Relaxed surfaces of BaF2 (P-62m)

Miller indices refer to the conventional cell with roughly a = 6.8 Å, c = 4.0 Å. A slab's termination, or an adsorbate's site, needn't be the most stable one. Unless it was free, the lattice is the bulk crystal's, which may come from another functional.

A (11-20) slab (12 Ba and 24 F atoms), relaxed in r2SCAN with the first 15 atoms held:
36
Lattice="3.975 0 0 0 11.8001 0 0 0 29.0892" pbc="T T F"
F 0 1.514 12.09
F 0 10.286 12.09
Ba 1.988 0 12.964
Ba 0 3.933 12.964
Ba 0 7.867 12.964
F 1.988 5.9 13.547
F 1.988 2.446 14.376
F 1.988 9.354 14.376
F 0 0 14.713
F 0 4.386 15.497
F 0 7.414 15.497
Ba 0 1.967 16.371
Ba 1.988 5.9 16.371
Ba 0 9.833 16.371
F 1.988 0 16.953
F 0 0 8.076
F 0 4.303 8.694
F 0 7.497 8.694
Ba 1.988 5.9 9.479
Ba 0 1.93 9.583
Ba 0 9.87 9.583
F 1.988 0 10.246
F 1.988 3.408 10.932
F 1.988 8.392 10.932
F 0 5.9 11.285
F 1.988 3.406 17.73
F 1.988 8.394 17.73
F 0 5.9 18.136
F 0 1.43 18.908
F 0 10.37 18.908
Ba 1.988 0 19.697
Ba 0 3.911 19.815
Ba 0 7.889 19.815
F 1.988 5.9 20.346
F 1.988 2.504 20.764
F 1.988 9.296 20.764

A (10-10) slab (9 Ba and 18 F atoms), relaxed in r2SCAN:
27
Lattice="3.975 0 0 0 6.8128 0 0 0 32.4917" pbc="T T F"
F 1.988 1.481 8.033
Ba 0 0.08 8.533
F 0 4.405 8.74
Ba 1.988 3.449 10.237
F 0 1.714 10.427
F 1.988 6.258 10.386
F 0 4.313 11.814
Ba 0 0.019 12.363
F 1.988 2.021 12.804
F 1.988 5.436 13.805
Ba 0 3.429 14.259
F 0 0.905 14.752
Ba 1.988 0.022 16.246
F 1.988 2.847 16.246
F 0 5.081 16.246
F 0 0.905 17.74
Ba 0 3.429 18.232
F 1.988 5.436 18.687
F 1.988 2.021 19.688
Ba 0 0.019 20.129
F 0 4.313 20.677
F 0 1.714 22.064
F 1.988 6.258 22.105
Ba 1.988 3.449 22.255
F 0 4.405 23.751
Ba 0 0.08 23.958
F 1.988 1.481 24.458

A (10-11) slab (24 Ba and 48 F atoms), relaxed in r2SCAN with the first 26 atoms held:
72
Lattice="7.8876 0 0 2.0033 12.2894 0 0 0 28.9866" pbc="T T F"
Ba 6.949 3.327 12.296
Ba 4.007 9.472 12.296
Ba 3.005 1.439 12.845
F 1.785 3.986 12.845
Ba 7.95 7.583 12.845
F 6.731 10.131 12.845
Ba 4.007 5.695 13.394
Ba 8.952 11.84 13.394
F 4.762 3.249 13.647
F 1.819 9.394 13.647
F 6.731 5.434 14.212
F 3.788 11.579 14.212
F 4.762 0.341 14.493
F 1.819 6.486 14.493
F 7.447 2 14.775
F 4.505 8.145 14.775
F 2.496 2.165 15.339
F 7.442 8.309 15.339
Ba 1.064 4.286 15.592
Ba 6.01 10.431 15.592
Ba 5.008 2.398 16.142
F 3.788 4.945 16.142
Ba 2.066 8.543 16.142
F 8.734 11.09 16.142
Ba 1.064 0.51 16.691
Ba 6.01 6.654 16.691
F 2.565 10.535 7.996
F 8.391 6.341 8.507
F 3.556 0.282 8.575
F 3.61 6.151 8.639
F 6.416 0.292 8.832
Ba 2.211 8.385 9.019
Ba 5.033 2.287 9.146
Ba 1.028 0.29 9.448
Ba 5.992 6.626 9.572
F 7.512 3.075 9.677
F 4.763 8.983 9.771
Ba 1.881 4.784 10.076
Ba 6.915 10.907 10.074
F 2.7 2.385 10.217
F 7.746 8.49 10.221
F 4.808 4.449 10.849
F 1.83 10.587 10.976
F 4.751 11.665 11.231
F 7.65 5.557 11.261
F 5.373 1.067 11.482
F 2.507 7.11 11.475
F 0.489 1.174 11.979
F 5.462 7.308 12.028
F 6.785 4.16 16.951
F 3.846 10.342 17.008
F 3.823 0.316 17.517
F 8.778 6.338 17.497
F 6.762 1.327 17.739
F 3.849 7.488 17.747
F 6.52 9.053 18.02
F 1.519 2.858 18.15
F 4.421 3.194 18.718
F 1.524 9.302 18.802
Ba 3.07 5.364 18.905
Ba 8.054 11.436 18.914
F 5.897 5.765 19.202
F 2.934 12.174 19.326
Ba 6.98 3.331 19.395
Ba 4.196 9.365 19.567
Ba 3.076 1.323 19.846
Ba 7.979 7.396 19.962
F 5.815 11.312 20.173
F 0.922 4.875 20.336
F 5.62 1.32 20.429
F 2.677 7.345 20.468
F 6.078 8.455 21.011

A (10-12) slab (18 Ba and 36 F atoms), relaxed in r2SCAN with the first 20 atoms held:
54
Lattice="6.8128 0 0 0 12.4516 0 0 0 27.8819" pbc="T T F"
Ba 3.406 4.402 11.82
F 5.939 3.973 11.964
F 1.748 2.538 12.448
F 0.582 8.764 12.448
Ba 3.406 8.764 12.448
F 5.939 1.103 12.931
Ba 3.406 0.674 13.076
F 4.818 6.446 13.229
F 1.412 5.49 13.551
Ba 0 11.262 13.704
F 2.532 10.833 13.848
Ba 0 3.172 14.331
F 3.989 3.172 14.331
F 5.155 9.398 14.331
F 2.532 7.963 14.815
Ba 0 7.535 14.959
F 1.412 0.855 15.112
F 4.818 12.351 15.434
Ba 3.406 5.671 15.587
F 5.939 5.242 15.732
F 4.722 9.822 8.261
Ba 3.453 7.507 8.797
F 0.866 7.709 8.875
F 6.197 12.368 9.058
Ba 3.711 11.889 9.431
F 4.702 5.446 9.649
Ba 0.025 9.929 9.927
F 2.58 9.696 10.034
F 1.358 4.127 10.073
Ba 0.025 1.975 10.586
F 5.143 8.17 10.59
F 4.126 1.681 10.665
Ba 0.014 6.208 11.058
F 2.555 6.76 11.054
F 1.56 12.184 11.196
F 4.897 11.099 11.619
F 1.679 3.878 16.218
F 0.624 9.987 16.223
Ba 3.455 10.05 16.378
F 5.809 2.361 16.785
Ba 3.283 2.016 16.871
F 4.848 7.73 16.997
Ba 0.066 0.109 17.347
F 1.365 6.7 17.299
F 2.539 12.114 17.565
F 4.066 4.523 17.924
Ba 0.007 4.431 18.206
F 5.399 10.69 18.257
F 1.208 2.103 18.485
Ba 0.011 8.665 18.546
F 2.492 8.97 18.767
Ba 3.351 6.614 19.254
F 5.823 6.636 19.627
F 1.602 5.189 20.029
